Relaxed surfaces of Hf2CuAs (P21/m)

Miller indices refer to the conventional cell with roughly a = 5.3 Å, b = 3.7 Å, c = 7.6 Å, beta = 110.5°. A slab's termination, or an adsorbate's site, needn't be the most stable one. Unless it was free, the lattice is the bulk crystal's, which may come from another functional.

A (111) slab (6 As, 6 Cu and 12 Hf atoms), relaxed in r2SCAN:
24
Lattice="6.4548 0 0 -0.0735 8.4398 0 0 0 20.9876" pbc="T T F"
As 4.815 7.863 7.375
Cu 1.622 3.67 7.551
Hf 3.615 5.407 7.841
Hf 0.48 1.087 7.911
As 5.693 3.698 7.996
Hf 3.579 1.934 8.26
Cu 2.505 7.938 8.261
Hf 0.322 6.219 8.388
Cu 5.913 2.171 10.003
As 2.689 6.3 10.098
Hf 1.571 3.762 10.249
Hf 4.831 8.009 10.245
Hf 1.55 0.43 10.743
Hf 4.81 4.678 10.739
As 3.693 2.14 10.89
Cu 0.468 6.268 10.985
Hf 6.059 2.221 12.6
Cu 3.876 0.502 12.727
Hf 2.802 6.506 12.728
As 0.689 4.741 12.991
Hf 2.767 3.033 13.147
Hf 5.901 7.352 13.076
Cu 4.759 4.77 13.436
As 1.566 0.576 13.612

A (111) slab with H added as an adsorbate (6 As, 6 Cu, 1 H and 12 Hf atoms), relaxed in r2SCAN with the first 12 atoms held:
25
Lattice="6.4548 0 0 -0.0735 8.4398 0 0 0 20.9876" pbc="T T F"
As 4.815 7.863 6.125
Cu 1.622 3.67 6.301
Hf 3.615 5.407 6.591
Hf 0.48 1.087 6.661
As 5.693 3.698 6.746
Hf 3.579 1.934 7.01
Cu 2.505 7.938 7.011
Hf 0.322 6.219 7.138
Cu 5.913 2.171 8.753
As 2.689 6.3 8.848
Hf 1.571 3.762 8.999
Hf 4.831 8.009 8.995
Hf 1.55 0.427 9.489
Hf 4.817 4.702 9.465
As 3.699 2.155 9.662
Cu 0.477 6.273 9.719
Cu 3.845 0.456 11.441
Hf 6.021 2.168 11.382
Hf 2.792 6.471 11.478
As 0.671 4.704 11.696
Hf 5.882 7.297 11.816
Hf 2.745 3.028 11.923
As 1.542 0.556 12.346
Cu 4.756 4.758 12.262
H 4.643 3.071 12.686

A (111) slab with H added as an adsorbate (6 As, 6 Cu, 1 H and 12 Hf atoms), relaxed in r2SCAN with the first 12 atoms held:
25
Lattice="6.4548 0 0 -0.0735 8.4398 0 0 0 20.9876" pbc="T T F"
As 4.815 7.863 6.125
Cu 1.622 3.67 6.301
Hf 3.615 5.407 6.591
Hf 0.48 1.087 6.661
As 5.693 3.698 6.746
Hf 3.579 1.934 7.01
Cu 2.505 7.938 7.011
Hf 0.322 6.219 7.138
Cu 5.913 2.171 8.753
As 2.689 6.3 8.848
Hf 1.571 3.762 8.999
Hf 4.831 8.009 8.995
Hf 1.537 0.412 9.492
Hf 4.787 4.659 9.478
As 3.688 2.11 9.63
Cu 0.458 6.247 9.723
Hf 6.041 2.214 11.343
Hf 2.792 6.451 11.474
Cu 3.875 0.457 11.568
As 0.686 4.722 11.758
Hf 5.911 7.284 11.831
Hf 2.767 3.023 11.881
Cu 4.768 4.767 12.172
As 1.541 0.534 12.357
H 4.384 1.867 12.486
